Relaxed structures: P-3m1 CaMg2As2(10-11) on Ima2 Ba2In2O5(100)

3 cells of CaMg2As2(10-11) on 3 of Ba2In2O5(100), with [11-2-3] along [01-1]; the film is strained by +4.2% and +0.4% in the plane and −0.9% along its normal. The learned potential PET-MAD placed the film on the substrate, for up to three pairs of terminations. DFT then relaxed up to 6 Å on each side of the interface, with the rest of the substrate held and the rest of the film rigid, and the same atoms of each slab alone.

The interface (36 As, 36 Ba, 18 Ca, 36 In, 36 Mg and 90 O atoms), relaxed in r2SCAN+rVV10:
252
Lattice="5.9602 6.109 0 -11.9205 6.109 0 0 0 57.6" pbc="T T F"
O -2.959 3.656 6.523
O 3.001 3.656 6.523
O -2.959 9.765 6.523
In -8.953 5.389 7.224
In -2.993 5.389 7.224
In 2.968 5.389 7.224
O -8.988 6.492 8.811
O -3.028 6.492 8.811
O 2.933 6.492 8.811
O -0.178 2.768 9.293
O -6.138 8.877 9.293
O -0.178 8.877 9.293
Ba -2.915 2.927 9.502
Ba -8.875 9.036 9.502
Ba -2.915 9.036 9.502
Ba -0.02 0.22 9.621
Ba -5.981 6.329 9.621
Ba -0.02 6.329 9.621
In -5.979 3.1 11.341
In -0.019 3.1 11.341
O -4.45 4.613 11.261
O 1.51 4.613 11.261
O -7.467 4.67 11.306
O -1.507 4.67 11.306
O 4.454 4.67 11.306
In -5.98 9.209 11.341
O -4.45 10.722 11.261
O 1.485 1.521 11.535
O -4.476 7.63 11.535
O 1.485 7.63 11.535
O -1.536 1.51 11.588
In -8.966 6.112 11.57
In -3.006 6.112 11.57
In 2.954 6.112 11.57
O -7.497 7.619 11.588
O -1.536 7.619 11.588
Ba -2.981 3.143 13.259
Ba 2.98 3.143 13.259
Ba -5.961 6.021 13.259
Ba -0.001 6.021 13.259
Ba -2.981 9.252 13.259
Ba -5.961 12.13 13.259
O -6.119 3.382 13.723
O -0.159 3.382 13.723
O -9.099 5.782 13.723
O -3.139 5.782 13.723
O 2.821 5.782 13.723
O -6.119 9.491 13.723
O -0.776 0.802 15.614
O -3.756 2.253 15.614
In 0.152 2.676 15.614
In -8.789 6.488 15.614
In -2.828 6.488 15.614
In 3.132 6.488 15.614
O -6.737 6.911 15.614
O -0.776 6.911 15.614
O -9.717 8.362 15.614
O -3.756 8.362 15.614
In -5.809 8.785 15.614
In 0.152 8.785 15.614
O -6.119 3.382 17.504
O -0.159 3.382 17.504
O -9.099 5.782 17.504
O -3.139 5.782 17.504
O 2.821 5.782 17.504
O -6.119 9.491 17.504
Ba -2.981 3.143 17.969
Ba 2.98 3.143 17.969
Ba -5.961 6.021 17.969
Ba -0.001 6.021 17.969
Ba -2.981 9.252 17.969
Ba -5.961 12.13 17.969
O -1.497 1.501 19.652
O 1.484 1.553 19.652
O -7.457 7.61 19.652
O -1.497 7.61 19.652
O -4.477 7.662 19.652
O 1.484 7.662 19.652
In -0.029 3.054 19.787
In -8.969 6.109 19.787
In -3.009 6.109 19.787
In 2.951 6.109 19.787
In -5.989 9.164 19.787
In -0.029 9.164 19.787
O -7.457 4.608 19.921
O -4.477 4.556 19.921
O -1.497 4.608 19.921
O 1.484 4.556 19.921
O 4.464 4.608 19.921
O -4.477 10.665 19.921
Ba 0 0.088 21.605
Ba -2.981 2.966 21.605
Ba -5.961 6.197 21.605
Ba 0 6.197 21.605
Ba -8.941 9.075 21.605
Ba -2.981 9.075 21.605
O -0.159 2.727 22.069
O -9.099 6.436 22.069
O -3.139 6.436 22.069
O 2.821 6.436 22.069
O -6.119 8.836 22.069
O -0.159 8.836 22.069
In -5.809 3.433 23.959
In 0.152 3.433 23.959
O -3.757 3.856 23.959
O 2.204 3.856 23.959
O -6.737 5.307 23.959
O -0.776 5.307 23.959
In -8.789 5.73 23.959
In -2.828 5.73 23.959
In 3.132 5.73 23.959
In -5.809 9.543 23.959
O -3.756 9.965 23.959
O -6.737 11.416 23.959
O -0.159 2.727 25.85
O -9.099 6.436 25.85
O -3.139 6.436 25.85
O 2.821 6.436 25.85
O -6.119 8.836 25.85
O -0.159 8.836 25.85
Ba 0 0.088 26.314
Ba -2.981 2.966 26.314
Ba -5.961 6.197 26.314
Ba 0 6.197 26.314
Ba -8.941 9.075 26.314
Ba -2.981 9.075 26.314
O -4.503 4.542 27.921
O -7.463 10.668 27.948
O -1.519 4.599 28.017
O 1.464 4.582 28.046
O -7.504 4.584 28.091
In -8.964 6.122 28.133
In -3.044 6.092 28.113
In 2.973 6.092 28.061
O -4.485 10.707 28.083
O -1.511 1.511 28.211
O 1.485 1.558 28.215
In -0.042 3.058 28.151
In -5.964 9.173 28.229
In -0.038 9.155 28.182
O -7.434 7.606 28.256
O -1.513 7.591 28.323
O 1.468 7.603 28.286
O -4.469 7.672 28.315
Ba 3.004 3.09 29.841
Ba -3.055 3.026 29.942
Ba -0.047 5.972 29.937
Ba 5.953 6.109 29.932
Ba -6.025 6.016 30.029
Ba -2.986 9.257 30.051
O -3.244 5.671 30.279
O 3.216 5.833 30.258
O -5.92 3.328 30.359
O -0.081 3.263 30.363
O -8.961 6.1 30.467
O -6.033 9.431 30.527
Mg -0.114 8.536 32.017
Mg 0.149 2.831 32.194
In 3.085 5.756 32.234
In -3.06 6.035 32.24
O -1.921 7.798 32.17
O 1.444 7.251 32.321
In -9.389 6.72 32.384
O 0.38 0.933 32.536
Ca -6.146 9.478 32.667
As 2.72 3.203 33.251
As -5.301 6.817 33.636
Mg -3.425 2.346 33.653
As -1.72 4.401 33.754
As -3.734 10.917 34.147
Ca 0.712 6.117 34.216
Ca -2.621 8.318 34.209
Mg 0.347 0.58 34.503
As -5.801 2.978 34.556
As 3.736 6.419 34.574
Mg -7.169 5.204 34.797
Mg -4.135 4.84 35.169
Mg 2.488 3.476 36.005
Mg -5.613 7.619 36.27
Mg -1.584 5.399 36.491
As 0.934 5.546 37.042
As -3.027 7.58 37.006
As -6.979 9.684 37.022
Ca -4.038 10.698 37.222
As 1.096 1.371 37.267
Ca 3.996 6.524 37.355
Ca 0.068 8.57 37.363
As -2.925 3.377 37.519
As -6.818 5.435 37.466
Mg -0.263 3.476 38.258
Mg -4.237 5.512 38.258
Mg -8.21 7.548 38.258
Mg 1.16 6.011 39.592
Mg -2.813 8.047 39.592
Mg -6.787 10.084 39.592
As 3.764 6.145 40.287
As -0.21 8.182 40.287
As -4.183 10.218 40.287
Ca 0.88 0.94 40.569
Ca -3.094 2.977 40.569
Ca -7.067 5.013 40.569
As -0.013 3.881 40.852
As -3.986 5.917 40.852
As -7.96 7.954 40.852
Mg 2.592 4.015 41.545
Mg -1.381 6.052 41.545
Mg -5.355 8.088 41.545
Mg 4.016 6.551 42.88
Mg 0.042 8.587 42.88
Mg -3.931 10.623 42.88
As -3.315 2.612 43.574
As -7.288 4.649 43.574
As -11.261 6.685 43.574
Ca -0.238 3.516 43.857
Ca -4.212 5.553 43.857
Ca -8.185 7.589 43.857
As 2.842 4.421 44.139
As -1.131 6.457 44.139
As -5.105 8.493 44.139
Mg 1.474 6.591 44.833
Mg -2.5 8.628 44.833
Mg -6.473 10.664 44.833
Mg 0.911 0.981 46.168
Mg -3.063 3.017 46.168
Mg -7.036 5.054 46.168
As -0.463 3.151 46.826
As -4.436 5.187 46.826
As -8.41 7.224 46.826
Ca 2.609 4.039 47.146
Ca -1.365 6.075 47.146
Ca -5.338 8.111 47.146
As 1.744 6.989 47.434
As -2.229 9.025 47.434
As -6.203 11.062 47.434
Mg -1.604 1.032 48.129
Mg -5.577 3.069 48.129
Mg -9.551 5.105 48.129
Mg -0.173 3.601 49.4
Mg -4.147 5.637 49.4
Mg -8.12 7.674 49.4
As 2.401 3.688 50.184
As -1.573 5.724 50.184
As -5.546 7.761 50.184
Ca 1.468 6.558 50.359
Ca -2.506 8.594 50.359
Ca -6.479 10.631 50.359
As -1.356 1.378 50.738
As -5.33 3.414 50.738
As -9.303 5.45 50.738
Mg 1.237 1.507 51.095
Mg -2.736 3.543 51.095
Mg -6.71 5.58 51.095

The strained slab of P-3m1 CaMg2As2(10-11) alone (36 As, 18 Ca and 36 Mg atoms), relaxed in r2SCAN+rVV10:
90
Lattice="5.9602 6.109 0 -11.9205 6.109 0 0 0 32" pbc="T T F"
Mg -0.595 2.941 7.11
Mg -4.568 4.977 7.109
Mg -8.542 7.014 7.11
As 2.003 3.078 7.463
As -1.971 5.114 7.463
As -5.944 7.15 7.463
Ca 1.167 6.035 7.87
Ca -2.807 8.071 7.87
Ca -6.78 10.107 7.87
As 4.204 6.874 8.007
As 0.23 8.91 8.006
As -3.743 10.946 8.007
Mg 0.818 0.856 8.795
Mg -3.156 2.893 8.795
Mg -7.128 4.93 8.794
Mg 2.256 3.422 10.082
Mg -1.718 5.458 10.081
Mg -5.691 7.495 10.082
As 0.892 5.606 10.785
As -3.081 7.642 10.786
As -7.055 9.679 10.785
Ca 3.996 6.522 11.065
Ca 0.022 8.558 11.064
Ca -3.95 10.595 11.065
As 1.11 1.302 11.375
As -2.864 3.338 11.375
As -6.837 5.375 11.375
Mg -0.265 3.47 12.047
Mg -4.239 5.506 12.047
Mg -8.212 7.543 12.047
Mg 1.159 6.005 13.382
Mg -2.815 8.041 13.382
Mg -6.788 10.078 13.382
As 3.762 6.14 14.076
As -0.211 8.176 14.076
As -4.185 10.212 14.076
Ca 0.878 0.935 14.358
Ca -3.095 2.971 14.358
Ca -7.069 5.007 14.358
As -0.015 3.875 14.641
As -3.988 5.912 14.641
As -7.962 7.948 14.641
Mg 2.59 4.01 15.335
Mg -1.383 6.046 15.335
Mg -5.357 8.082 15.335
Mg 4.014 6.545 16.669
Mg 0.04 8.581 16.669
Mg -3.933 10.617 16.669
As -3.317 2.607 17.364
As -7.29 4.643 17.364
As -11.263 6.679 17.364
Ca -0.24 3.511 17.646
Ca -4.214 5.547 17.646
Ca -8.187 7.583 17.646
As 2.84 4.415 17.929
As -1.133 6.451 17.929
As -5.107 8.488 17.929
Mg 1.472 6.586 18.623
Mg -2.502 8.622 18.623
Mg -6.475 10.658 18.623
Mg 0.909 0.975 19.957
Mg -3.065 3.012 19.957
Mg -7.038 5.048 19.957
As -0.465 3.145 20.616
As -4.438 5.182 20.616
As -8.412 7.218 20.616
Ca 2.607 4.033 20.935
Ca -1.367 6.069 20.935
Ca -5.34 8.106 20.935
As 1.742 6.983 21.223
As -2.231 9.02 21.223
As -6.205 11.056 21.223
Mg -1.606 1.027 21.918
Mg -5.579 3.063 21.918
Mg -9.553 5.099 21.918
Mg -0.175 3.595 23.19
Mg -4.149 5.632 23.19
Mg -8.122 7.668 23.19
As 2.399 3.682 23.974
As -1.575 5.719 23.974
As -5.548 7.755 23.974
Ca 1.466 6.552 24.149
Ca -2.508 8.589 24.149
Ca -6.481 10.625 24.149
As -1.358 1.372 24.528
As -5.332 3.408 24.528
As -9.305 5.445 24.528
Mg 1.235 1.501 24.885
Mg -2.738 3.538 24.885
Mg -6.712 5.574 24.885
